Relaxed structures from a DFT study of interstitial H near the interface of SiO2 on Si(001) (model 3)

They can include metastable forms and reference structures, such as a clean host or a free molecule. Learned potentials proposed many of the starting structures, and made any amorphous part.

A periodic cell (H7O69Si133, charge +1), relaxed in r2SCAN:
209
Lattice="10.8886 0 0 0 10.8886 0 0.5359 0.1607 30.0152" pbc="T T T"
O 2.817 8.17 0.168
O 8.326 2.681 0.258
Si 4.394 4.097 0.637
Si 1.663 7.079 0.623
Si 3.933 9.295 0.64
Si 1.286 1.262 0.727
Si 9.139 9.08 0.745
Si 7.248 1.546 0.787
Si 9.44 3.753 0.839
Si 7.453 7.355 0.776
Si 2.819 5.389 1.867
Si 8.322 5.493 1.977
Si 0.087 8.183 1.977
Si 5.578 8.181 1.956
Si 2.824 10.893 1.986
Si 5.666 2.749 2.06
Si 8.297 10.819 2.105
Si 0.046 2.594 2.188
Si 4.226 1.356 3.338
Si 1.49 4.058 3.336
Si 4.224 6.731 3.283
Si 6.979 4.133 3.409
Si 9.713 6.761 3.386
Si 1.452 9.534 3.363
Si 6.843 9.535 3.421
Si 9.632 1.235 3.529
Si 2.853 2.702 4.705
Si 0.158 5.399 4.748
Si 5.555 5.427 4.746
Si 2.847 8.116 4.652
Si 8.277 8.132 4.704
Si 8.286 2.7 4.768
Si 0.139 10.81 4.835
Si 5.527 10.895 4.775
Si 1.502 1.339 6.106
Si 6.912 1.35 6.124
Si 4.204 4.043 6.102
Si 9.676 4.038 6.107
Si 1.515 6.773 6.083
Si 6.93 6.785 6.098
Si 4.172 9.479 6.075
Si 9.626 9.453 6.131
Si 8.294 5.398 7.443
Si 5.554 2.685 7.483
Si 11.019 2.676 7.475
Si 2.851 5.409 7.465
Si 5.553 8.142 7.451
Si 11.011 8.096 7.458
Si 2.834 10.84 7.454
Si 8.274 10.851 7.47
Si 4.201 1.292 8.824
Si 9.642 1.318 8.836
Si 1.493 4.032 8.829
Si 6.931 4.05 8.819
Si 9.661 6.73 8.822
Si 4.213 6.77 8.831
Si 1.468 9.48 8.811
Si 6.904 9.495 8.834
Si 8.272 8.092 10.145
Si 2.865 2.667 10.177
Si 8.27 2.684 10.192
Si 5.585 5.407 10.188
Si 11.016 5.372 10.196
Si 2.834 8.133 10.179
Si 5.532 10.832 10.219
Si 11 10.826 10.18
Si 1.512 1.288 11.514
Si 4.229 4.037 11.541
Si 1.501 6.744 11.535
Si 9.612 9.444 11.499
Si 6.871 1.346 11.554
Si 9.636 4.034 11.566
Si 6.941 6.755 11.568
Si 4.186 9.445 11.602
Si 11.031 2.636 12.837
Si 10.954 8.055 12.847
Si 8.195 10.779 12.812
Si 2.914 5.417 12.9
Si 2.823 10.832 12.946
Si 5.549 2.725 12.983
Si 8.291 5.412 12.96
Si 5.56 8.053 12.963
Si 9.622 1.212 14.058
Si 1.488 4.06 14.151
Si 1.438 9.357 14.182
Si 4.197 1.312 14.331
Si 9.642 6.775 14.34
Si 6.866 9.485 14.28
Si 6.953 4.077 14.385
Si 4.297 6.649 14.427
Si 10.908 10.708 15.436
Si 8.384 2.588 15.467
Si 3.019 2.952 15.527
Si 11.066 5.37 15.593
Si 2.834 8.081 15.564
Si 8.275 8.206 15.656
Si 5.553 10.864 15.701
Si 5.87 5.504 15.998
O 1.064 0.903 16.118
Si 10.014 3.646 16.753
Si 7.234 1.167 16.899
Si 1.734 6.538 16.923
Si 3.979 9.586 16.916
Si 9.379 9.79 16.966
O 2.196 2.774 17.12
Si 0.708 2.035 17.22
Si 6.963 7.168 17.3
Si 3.589 4.058 17.438
O 5.385 4.45 17.443
O 2.869 5.514 17.535
O 8.315 10.952 17.474
H 3.046 10.512 17.62
O 6.688 2.162 18.105
H 9.62 4.014 18.122
O 1.06 7.3 18.186
O 9.946 9.053 18.314
Si 5.399 8.552 18.4
O 11.204 1.259 18.574
H 3.673 3.45 18.748
Si 6.346 3.638 18.652
O 7.624 4.576 18.911
O 9.624 6.487 19.03
Si 10.645 7.755 19.005
Si 8.038 6.148 19.184
O 6.048 9.854 19.187
O 4.833 7.545 19.571
O 5.529 3.495 20.019
Si 10.895 1.308 20.164
O 4.782 0.977 20.476
O 9.302 1.224 20.497
O 11.136 8.204 20.473
Si 5.662 10.518 20.625
O 0.606 2.709 20.665
O 7.709 6.452 20.745
O 0.696 10.869 20.801
Si 4.708 2.5 21.029
O 3.176 2.95 21.061
Si 4.573 7.8 21.163
O 1.609 5.053 21.368
O 4.823 9.387 21.439
Si 10.948 9.505 21.42
O 7.026 10.94 21.353
O 3.06 7.347 21.487
Si 8.589 0.265 21.614
Si 1.719 3.432 21.584
O 9.345 9.723 21.577
O 5.564 6.916 22.076
Si 7.035 6.261 22.217
Si 2.35 6.147 22.31
O 5.384 2.614 22.485
O 6.988 4.69 22.621
O 0.756 9.245 22.837
O 8.777 0.918 23.065
O 1.395 2.957 23.084
O 3.489 5.299 23.088
O 1.366 6.765 23.42
O 7.81 7.055 23.387
Si 6.241 3.543 23.503
H 1.852 3.342 23.841
Si 0.708 8.123 23.998
O 7.227 2.58 24.338
O 10.093 7.772 24.387
Si 8.087 1.214 24.491
O 5.292 4.269 24.591
Si 3.917 5.108 24.63
Si 8.632 7.26 24.768
O 7.159 10.83 24.927
O 2.715 4.225 25.28
O 4.097 6.539 25.342
O 1.475 8.682 25.279
O 9.294 1.453 25.533
O 8.714 5.837 25.553
O 7.985 8.411 25.708
O 5.455 8.813 25.716
Si 6.881 9.575 25.933
H 2.924 10.631 25.992
O 0.76 2.678 26.146
Si 4.576 7.64 26.435
Si 2.212 9.451 26.494
Si 10.161 2.229 26.648
Si 2.032 3.566 26.596
O 9.376 3.611 26.997
Si 8.98 5.187 27.017
O 3.287 8.37 27.091
O 3.133 2.623 27.301
O 5.307 4.149 27.415
O 6.915 10.186 27.435
O 5.444 6.827 27.544
O 1.629 4.77 27.585
O 1.119 9.934 27.589
O 10.193 6.029 27.716
O 5.369 1.44 27.753
O 10.365 1.168 27.866
O 7.622 5.334 27.871
Si 4.571 2.82 28.006
Si 6.037 5.431 28.118
Si 6.139 0.224 28.509
Si 0.586 5.509 28.57
Si 11.025 10.749 28.584
O 9.912 9.725 29.185
O 1.39 6.699 29.308
O 5.088 10.179 29.319
H 7.697 7.281 29.36
O 7.206 0.91 29.502
O 4.397 3.115 29.591
O 10.916 4.422 29.621
H 2.359 2.353 29.746
O 5.76 5.343 29.721
O 0.936 0.325 29.908

A periodic cell (H7O69Si133, net moment 1 μB), relaxed in r2SCAN:
209
Lattice="10.8886 0 0 0 10.8886 0 0.5359 0.1607 30.0152" pbc="T T T"
O 2.822 8.203 0.145
O 8.333 2.716 0.24
Si 4.406 4.118 0.635
Si 1.665 7.113 0.598
Si 3.945 9.324 0.619
Si 1.3 1.3 0.714
Si 9.153 9.111 0.741
Si 7.26 1.575 0.768
Si 9.446 3.788 0.825
Si 7.464 7.391 0.764
Si 2.824 5.422 1.846
Si 5.588 8.221 1.94
Si 2.846 0.048 1.964
Si 8.336 5.532 1.963
Si 0.103 8.22 1.967
Si 5.689 2.785 2.054
Si 8.31 10.857 2.092
Si 0.055 2.631 2.172
Si 4.24 1.4 3.327
Si 1.497 4.1 3.323
Si 4.23 6.775 3.258
Si 1.469 9.583 3.343
Si 6.995 4.179 3.396
Si 9.725 6.803 3.376
Si 6.851 9.579 3.407
Si 9.64 1.28 3.515
Si 2.863 8.168 4.633
Si 2.867 2.752 4.692
Si 0.171 5.447 4.739
Si 5.568 5.484 4.72
Si 8.29 8.181 4.691
Si 5.543 0.055 4.765
Si 8.302 2.752 4.756
Si 0.156 10.862 4.813
Si 1.512 1.39 6.092
Si 6.926 1.409 6.109
Si 4.219 4.111 6.076
Si 9.687 4.089 6.1
Si 1.53 6.831 6.065
Si 6.938 6.838 6.082
Si 4.183 9.532 6.062
Si 9.642 9.511 6.11
Si 2.871 5.475 7.447
Si 8.304 5.456 7.43
Si 0.141 8.16 7.438
Si 5.566 8.201 7.438
Si 2.845 10.896 7.442
Si 0.147 2.732 7.466
Si 5.573 2.765 7.455
Si 8.296 10.916 7.451
Si 4.204 1.391 8.779
Si 9.664 1.373 8.833
Si 1.508 4.104 8.806
Si 6.95 4.111 8.818
Si 4.225 6.837 8.826
Si 9.676 6.799 8.793
Si 1.481 9.535 8.809
Si 6.919 9.568 8.806
Si 5.549 0.06 10.149
Si 8.296 8.169 10.113
Si 2.871 2.745 10.159
Si 8.306 2.751 10.192
Si 11.033 5.448 10.166
Si 5.596 5.472 10.18
Si 2.845 8.194 10.189
Si 11.023 10.885 10.188
Si 1.523 1.376 11.515
Si 6.884 1.417 11.53
Si 4.227 4.11 11.533
Si 1.501 6.789 11.547
Si 6.969 6.838 11.527
Si 9.63 9.495 11.503
Si 4.198 9.605 11.525
Si 9.689 4.109 11.556
Si 5.59 8.241 12.817
Si 8.204 10.849 12.792
Si 11.074 2.728 12.871
Si 2.893 5.449 12.924
Si 8.328 5.485 12.918
Si 10.965 8.105 12.873
Si 2.858 10.949 12.944
Si 5.567 2.797 12.953
Si 9.593 1.326 14.037
Si 4.282 6.914 14.199
Si 1.433 9.488 14.155
Si 1.569 4.035 14.29
Si 6.947 4.2 14.311
Si 6.9 9.54 14.265
Si 4.241 1.426 14.356
Si 9.655 6.795 14.373
Si 8.296 2.655 15.417
Si 10.869 10.814 15.403
Si 2.843 8.225 15.512
Si 11.112 5.396 15.628
Si 5.762 5.789 15.651
Si 8.275 8.23 15.674
Si 5.603 10.93 15.676
Si 3.117 2.948 15.78
O 0.963 1.061 16.054
Si 7.27 1.203 16.918
Si 4.217 4.665 16.876
Si 1.801 6.628 16.855
Si 4.013 9.676 16.887
Si 9.41 9.813 16.939
O 2.54 2.439 17.285
Si 6.9 7.162 17.259
Si 0.963 2.014 17.358
Si 10.637 3.976 17.431
O 2.995 5.638 17.407
O 8.357 10.975 17.448
H 3.081 10.601 17.591
H 9.243 3.69 17.802
O 6.742 2.065 18.199
O 5.006 4.09 18.181
O 1.063 7.29 18.154
O 9.98 9.062 18.285
Si 5.361 8.557 18.385
O 0.456 1.085 18.591
H 0.414 4.584 18.619
Si 6.3 3.455 18.897
O 7.545 4.503 18.945
O 9.545 6.488 18.917
Si 10.619 7.718 18.948
Si 7.974 6.071 19.14
O 6.002 9.812 19.252
O 4.731 7.532 19.518
Si 10.983 1.149 20.166
O 5.849 3.126 20.397
O 9.381 1.08 20.478
O 11.059 8.093 20.46
O 0.685 2.54 20.712
O 7.746 6.372 20.737
Si 5.679 10.376 20.742
O 4.71 0.774 20.788
O 0.76 10.714 20.831
O 3.271 2.918 21.035
Si 4.55 7.654 21.13
Si 4.744 2.326 21.252
O 1.606 4.918 21.42
Si 10.972 9.375 21.446
O 7.079 10.832 21.384
O 3.031 7.236 21.498
O 4.927 9.179 21.549
Si 8.638 0.2 21.634
Si 1.799 3.3 21.594
O 9.396 9.66 21.711
O 5.512 6.652 21.946
Si 7.015 6.117 22.169
Si 2.352 6.027 22.334
O 7.012 4.554 22.622
O 5.248 2.512 22.782
O 0.832 9.08 22.836
O 8.783 0.965 23.042
O 1.548 2.79 23.103
O 3.516 5.211 23.11
O 7.676 6.969 23.38
O 1.377 6.615 23.475
Si 6.245 3.499 23.599
H 2.001 3.215 23.839
Si 0.679 7.973 23.998
O 10.025 7.651 24.242
O 7.26 2.569 24.443
Si 8.131 1.205 24.494
O 5.385 4.359 24.67
Si 3.96 5.109 24.652
Si 8.572 7.193 24.71
O 7.22 10.803 24.91
O 2.787 4.205 25.323
O 4.079 6.573 25.314
O 1.327 8.511 25.359
O 9.359 1.421 25.522
O 8.68 5.79 25.53
O 7.992 8.369 25.672
O 5.471 8.827 25.712
H 2.792 10.536 25.781
Si 6.915 9.558 25.915
O 0.78 2.703 26.159
Si 4.577 7.658 26.413
Si 2.147 9.394 26.438
Si 10.183 2.231 26.644
Si 2.06 3.572 26.619
O 9.367 3.595 26.989
Si 8.973 5.172 26.999
O 3.286 8.395 27.058
O 3.133 2.611 27.346
O 5.304 4.151 27.424
O 6.953 10.185 27.416
O 5.439 6.83 27.519
O 1.658 4.791 27.592
O 1.135 9.956 27.573
O 5.393 1.444 27.734
O 10.199 6.021 27.669
O 10.387 1.189 27.876
O 7.625 5.338 27.869
Si 4.587 2.814 28.018
Si 6.038 5.44 28.107
Si 6.171 0.228 28.486
Si 0.591 5.535 28.548
Si 11.05 10.766 28.579
O 9.934 9.746 29.178
O 1.377 6.741 29.284
H 7.71 7.316 29.345
O 5.114 10.187 29.291
O 7.227 0.927 29.483
O 4.435 3.105 29.606
O 10.918 4.457 29.605
H 2.351 2.4 29.73
O 5.757 5.369 29.709
O 0.971 0.34 29.896

A periodic cell (H7O69Si133, net moment 1 μB), relaxed in r2SCAN:
209
Lattice="10.8886 0 0 0 10.8886 0 0.5359 0.1607 30.0152" pbc="T T T"
O 2.813 8.196 0.148
O 8.321 2.709 0.248
Si 4.406 4.111 0.643
Si 1.658 7.105 0.61
Si 3.934 9.317 0.631
Si 1.293 1.295 0.724
Si 7.252 1.567 0.783
Si 9.434 3.78 0.837
Si 7.457 7.385 0.779
Si 9.146 9.105 0.758
Si 2.822 5.416 1.853
Si 2.836 0.04 1.976
Si 8.33 5.525 1.978
Si 0.098 8.213 1.979
Si 5.58 8.216 1.951
Si 5.682 2.777 2.068
Si 8.304 10.851 2.107
Si 0.046 2.625 2.182
Si 4.232 1.392 3.34
Si 1.493 4.093 3.33
Si 4.225 6.769 3.271
Si 6.989 4.172 3.412
Si 9.721 6.797 3.39
Si 1.462 9.575 3.357
Si 6.844 9.572 3.42
Si 9.635 1.275 3.53
Si 2.859 8.161 4.647
Si 2.861 2.747 4.704
Si 0.17 5.44 4.748
Si 5.564 5.479 4.733
Si 8.285 8.176 4.702
Si 5.538 0.049 4.777
Si 8.298 2.747 4.771
Si 0.151 10.855 4.827
Si 1.509 1.385 6.105
Si 6.921 1.401 6.123
Si 4.215 4.104 6.088
Si 9.688 4.083 6.112
Si 1.528 6.823 6.078
Si 6.936 6.833 6.096
Si 4.181 9.525 6.076
Si 9.636 9.504 6.123
Si 8.305 5.451 7.437
Si 0.136 8.153 7.446
Si 5.566 8.197 7.45
Si 2.845 10.892 7.45
Si 0.145 2.726 7.477
Si 5.568 2.758 7.465
Si 2.871 5.468 7.457
Si 8.293 10.908 7.462
Si 4.207 1.38 8.793
Si 9.655 1.37 8.843
Si 1.514 4.093 8.816
Si 6.952 4.104 8.82
Si 4.225 6.832 8.836
Si 9.671 6.793 8.805
Si 1.477 9.534 8.809
Si 6.918 9.563 8.822
Si 8.295 8.164 10.122
Si 5.552 0.055 10.161
Si 2.878 2.736 10.168
Si 8.292 2.743 10.197
Si 11.034 5.434 10.159
Si 5.607 5.467 10.176
Si 2.845 8.201 10.178
Si 11.02 10.882 10.182
Si 1.525 1.361 11.514
Si 4.253 4.097 11.53
Si 9.682 4.1 11.546
Si 1.507 6.785 11.517
Si 6.975 6.823 11.537
Si 9.626 9.504 11.499
Si 4.189 9.608 11.528
Si 6.882 1.409 11.555
Si 11.059 2.712 12.847
Si 10.963 8.099 12.825
Si 5.585 8.237 12.806
Si 8.223 10.852 12.802
Si 2.914 5.458 12.863
Si 8.337 5.467 12.908
Si 2.857 10.945 12.943
Si 5.565 2.792 12.98
Si 9.61 1.314 14.067
Si 1.426 9.461 14.115
Si 1.573 4.067 14.198
Si 4.278 6.892 14.184
Si 6.891 9.54 14.248
Si 6.996 4.161 14.328
Si 9.664 6.81 14.334
Si 4.203 1.438 14.384
Si 10.892 10.765 15.384
Si 8.387 2.678 15.518
Si 2.835 8.208 15.477
Si 11.099 5.369 15.567
Si 5.808 5.789 15.607
Si 8.264 8.212 15.638
Si 3.01 2.993 15.748
Si 5.591 10.925 15.658
O 1.077 0.897 16.108
Si 10.102 3.647 16.789
Si 4.314 4.589 16.788
Si 1.725 6.644 16.81
Si 7.276 1.156 16.915
Si 4.012 9.655 16.866
Si 9.408 9.773 16.902
Si 0.815 2.015 17.249
O 2.32 2.656 17.259
Si 6.929 7.125 17.254
O 3.083 5.692 17.545
O 8.351 10.917 17.452
H 3.1 10.552 17.631
O 5.026 4.039 18.141
O 6.743 2 18.217
H 9.712 4.045 18.154
O 1.089 7.222 18.192
O 10.001 9.004 18.238
Si 5.366 8.519 18.341
H 3.43 6.134 18.354
O 11.209 1.213 18.567
Si 6.318 3.402 18.89
O 7.559 4.451 18.935
O 9.574 6.435 18.939
Si 10.617 7.684 18.951
Si 7.997 6.02 19.134
O 5.994 9.75 19.247
O 4.641 7.481 19.448
Si 10.905 1.196 20.148
O 5.811 3.114 20.379
O 11.061 8.096 20.448
O 9.311 1.111 20.493
O 4.683 0.752 20.748
O 0.633 2.557 20.733
O 7.75 6.323 20.728
Si 5.648 10.348 20.719
O 0.7 10.737 20.754
O 3.236 2.896 21.021
Si 4.512 7.619 21.084
Si 4.711 2.3 21.233
O 1.584 4.906 21.422
O 2.997 7.199 21.45
Si 10.945 9.398 21.407
O 7.033 10.805 21.388
O 4.877 9.144 21.499
Si 8.592 0.191 21.633
Si 1.772 3.287 21.604
O 9.363 9.656 21.659
O 5.493 6.62 21.873
Si 6.993 6.086 22.151
Si 2.316 6.024 22.334
O 6.971 4.527 22.607
O 5.217 2.481 22.762
O 0.807 9.124 22.802
O 8.749 0.923 23.054
O 1.541 2.78 23.114
O 3.483 5.225 23.117
O 1.338 6.651 23.445
O 7.629 6.944 23.37
Si 6.208 3.471 23.588
H 1.992 3.202 23.854
Si 0.636 8.012 23.964
O 9.976 7.693 24.179
O 7.227 2.548 24.429
Si 8.102 1.187 24.505
O 5.344 4.329 24.655
Si 3.93 5.099 24.659
Si 8.546 7.193 24.688
O 7.186 10.792 24.927
O 2.751 4.198 25.321
O 4.068 6.56 25.318
O 1.277 8.541 25.33
O 9.333 1.421 25.523
O 8.704 5.796 25.506
O 7.955 8.354 25.659
O 5.437 8.823 25.733
H 2.775 10.532 25.782
Si 6.885 9.546 25.932
O 0.761 2.69 26.171
Si 4.542 7.649 26.426
Si 2.108 9.397 26.429
Si 2.041 3.561 26.631
Si 10.158 2.228 26.651
O 9.346 3.599 26.978
Si 8.967 5.18 26.986
O 3.231 8.376 27.042
O 3.129 2.606 27.342
O 5.297 4.146 27.42
O 6.94 10.171 27.431
O 5.395 6.824 27.538
O 1.645 4.781 27.602
O 1.097 9.96 27.558
O 5.388 1.437 27.737
O 10.194 6.019 27.666
O 7.606 5.364 27.83
O 10.351 1.186 27.882
Si 4.582 2.809 28.021
Si 6.023 5.438 28.108
Si 6.16 0.221 28.5
Si 0.577 5.529 28.558
Si 11.027 10.767 28.586
O 9.922 9.744 29.192
O 1.368 6.732 29.293
O 5.098 10.181 29.298
H 7.708 7.307 29.36
O 7.216 0.92 29.494
O 4.432 3.102 29.607
O 10.895 4.45 29.605
H 2.352 2.402 29.749
O 5.768 5.351 29.711
O 0.97 0.347 29.884

A periodic cell (H7O69Si133, charge -1), relaxed in r2SCAN:
209
Lattice="10.8886 0 0 0 10.8886 0 0.5359 0.1607 30.0152" pbc="T T T"
O 2.811 8.202 0.136
O 8.32 2.716 0.229
Si 4.397 4.111 0.626
Si 1.654 7.112 0.591
Si 3.932 9.323 0.616
Si 1.291 1.3 0.703
Si 9.148 9.112 0.737
Si 7.251 1.573 0.761
Si 9.432 3.788 0.819
Si 7.455 7.394 0.758
Si 2.816 5.421 1.834
Si 5.579 8.224 1.933
Si 2.836 0.05 1.957
Si 5.682 2.786 2.048
Si 8.326 5.535 1.957
Si 0.097 8.223 1.963
Si 8.305 10.86 2.086
Si 0.044 2.631 2.161
Si 4.233 1.402 3.319
Si 1.488 4.101 3.311
Si 4.222 6.776 3.25
Si 1.462 9.588 3.339
Si 6.988 4.182 3.391
Si 9.718 6.807 3.368
Si 6.844 9.583 3.399
Si 9.633 1.284 3.511
Si 2.859 8.173 4.627
Si 2.863 2.758 4.682
Si 0.168 5.453 4.728
Si 5.563 5.49 4.715
Si 8.286 8.188 4.683
Si 5.539 0.062 4.756
Si 8.299 2.759 4.752
Si 0.152 10.871 4.811
Si 1.513 1.402 6.087
Si 6.921 1.415 6.104
Si 4.214 4.115 6.068
Si 9.686 4.099 6.092
Si 1.525 6.837 6.058
Si 6.936 6.846 6.075
Si 4.182 9.54 6.055
Si 9.637 9.518 6.104
Si 5.569 2.773 7.449
Si 2.869 5.482 7.439
Si 8.307 5.469 7.424
Si 0.138 8.169 7.431
Si 5.569 8.213 7.431
Si 2.849 10.909 7.436
Si 8.295 10.925 7.445
Si 0.151 2.749 7.459
Si 4.208 1.4 8.782
Si 9.667 1.389 8.816
Si 1.508 4.121 8.809
Si 6.951 4.121 8.804
Si 4.227 6.845 8.811
Si 9.675 6.813 8.794
Si 1.481 9.549 8.795
Si 6.92 9.578 8.805
Si 8.299 8.185 10.12
Si 5.561 0.074 10.154
Si 2.871 2.756 10.159
Si 8.31 2.764 10.176
Si 5.603 5.485 10.164
Si 11.035 5.471 10.172
Si 2.851 8.208 10.167
Si 11.025 10.906 10.169
Si 1.518 1.384 11.513
Si 6.912 1.427 11.533
Si 4.243 4.122 11.518
Si 9.683 4.12 11.546
Si 1.507 6.829 11.542
Si 6.968 6.844 11.526
Si 9.636 9.531 11.493
Si 4.2 9.61 11.512
Si 5.591 8.254 12.813
Si 8.243 10.878 12.82
Si 11.055 2.732 12.863
Si 5.589 2.813 12.937
Si 2.908 5.474 12.89
Si 8.329 5.492 12.918
Si 10.983 8.174 12.868
Si 2.858 10.945 12.93
Si 9.614 1.341 14.103
Si 1.565 4.066 14.223
Si 4.277 6.93 14.193
Si 1.424 9.548 14.204
Si 4.253 1.423 14.303
Si 6.958 4.193 14.323
Si 9.68 6.837 14.323
Si 6.911 9.549 14.257
Si 8.373 2.73 15.51
Si 2.81 8.206 15.518
Si 10.949 10.922 15.539
Si 11.079 5.396 15.569
Si 5.762 5.798 15.634
Si 3.096 2.944 15.674
Si 8.306 8.247 15.656
Si 5.594 10.933 15.659
O 1.026 1.103 16.25
Si 10.112 3.652 16.765
Si 4.2 4.634 16.802
Si 7.271 1.194 16.912
Si 1.765 6.569 16.858
Si 4.016 9.658 16.878
Si 9.437 9.821 16.954
O 2.599 2.513 17.18
Si 6.928 7.149 17.235
O 2.988 5.604 17.366
O 8.323 10.934 17.448
Si 0.968 2.25 17.555
H 3.101 10.584 17.603
H 9.555 4.149 18.03
O 5.003 4.047 18.092
O 6.726 2.017 18.217
O 1.052 7.222 18.175
O 9.96 9.003 18.288
Si 5.373 8.524 18.366
O 11.165 1.11 18.594
H 1.09 3.32 18.636
Si 6.254 3.418 18.872
O 9.539 6.426 18.94
O 7.497 4.464 18.97
Si 10.599 7.659 18.95
Si 7.963 6.024 19.12
O 5.998 9.76 19.279
O 4.719 7.483 19.479
Si 10.848 1.105 20.159
O 5.725 3.119 20.357
O 9.243 0.981 20.481
O 11.024 8.025 20.472
O 7.706 6.364 20.714
O 4.676 0.732 20.775
Si 5.617 10.315 20.756
O 0.653 10.656 20.791
O 0.511 2.425 20.896
O 3.156 2.81 21.046
Si 4.49 7.593 21.083
Si 4.659 2.286 21.225
O 2.977 7.132 21.428
Si 10.911 9.32 21.431
O 1.523 4.829 21.458
O 4.804 9.128 21.521
O 6.99 10.719 21.49
Si 1.696 3.204 21.639
O 9.33 9.566 21.732
Si 8.56 10.989 21.658
O 5.468 6.629 21.932
Si 6.975 6.095 22.136
Si 2.3 5.957 22.309
O 6.972 4.528 22.582
O 5.192 2.493 22.751
O 0.795 9.052 22.822
O 8.763 0.881 23.057
O 3.484 5.172 23.094
O 1.542 2.751 23.185
O 7.633 6.933 23.367
O 1.364 6.588 23.465
Si 6.206 3.471 23.553
H 2.051 3.205 23.862
Si 0.649 7.94 23.974
O 9.997 7.606 24.223
O 7.23 2.544 24.394
Si 8.104 1.186 24.484
O 5.365 4.332 24.645
Si 3.947 5.093 24.628
Si 8.537 7.167 24.684
O 7.185 10.802 24.939
O 2.781 4.207 25.336
O 4.08 6.561 25.283
O 1.282 8.482 25.347
O 9.329 1.431 25.516
O 8.646 5.773 25.523
O 7.965 8.351 25.648
O 5.446 8.822 25.719
H 2.768 10.499 25.749
Si 6.895 9.541 25.918
O 0.764 2.704 26.172
Si 4.554 7.639 26.395
Si 2.115 9.365 26.412
Si 10.163 2.228 26.637
Si 2.05 3.567 26.622
O 9.348 3.59 26.993
Si 8.957 5.167 26.991
O 3.252 8.363 27.036
O 3.126 2.602 27.344
O 5.307 4.134 27.414
O 6.944 10.153 27.429
O 5.415 6.813 27.505
O 1.655 4.785 27.602
O 10.192 6.016 27.65
O 1.117 9.945 27.552
O 5.389 1.429 27.721
O 10.366 1.177 27.863
O 7.616 5.343 27.872
Si 4.584 2.801 28.008
Si 6.026 5.431 28.097
Si 6.164 0.216 28.481
Si 0.578 5.535 28.54
Si 11.041 10.759 28.563
O 9.929 9.741 29.172
O 1.359 6.745 29.277
H 7.703 7.321 29.339
O 5.098 10.187 29.287
O 7.217 0.922 29.476
O 4.437 3.092 29.597
O 10.899 4.462 29.597
H 2.344 2.407 29.727
O 5.741 5.364 29.698
O 0.974 0.341 29.87
